Relaxed crystal structures

Y6ZrO12 (R-3), relaxed in r2SCAN:
{"group": "R-3", "cell": {"a": 9.9, "c": 9.264}, "sites": [["Y", "18f", 0.0592, 0.265, 0.655], ["Zr", "3a", 0, 0, 0], ["O", "18f", 0.0404, 0.204, 0.8918], ["O", "18f", 0.0482, 0.2269, 0.3976]]}

Sc2V3O8 (Cmc21), relaxed in r2SCAN:
{"group": "Cmc2_1", "cell": {"a": 5.859, "b": 10.61, "c": 9.391}, "sites": [["Sc", "4a", 0, 0.1605, 0], ["Sc", "4a", 0, 0.1649, 0.3885], ["V", "4a", 0, 0.3346, 0.6703], ["V", "8b", 0.2315, 0.4207, 0.1721], ["O", "4a", 0, 0.0241, 0.544], ["O", "4a", 0, 0.1618, 0.7859], ["O", "4a", 0, 0.3383, 0.276], ["O", "4a", 0, 0.4936, 0.5588], ["O", "8b", 0.2269, 0.2351, 0.5451], ["O", "8b", 0.2425, 0.0868, 0.2556]]}
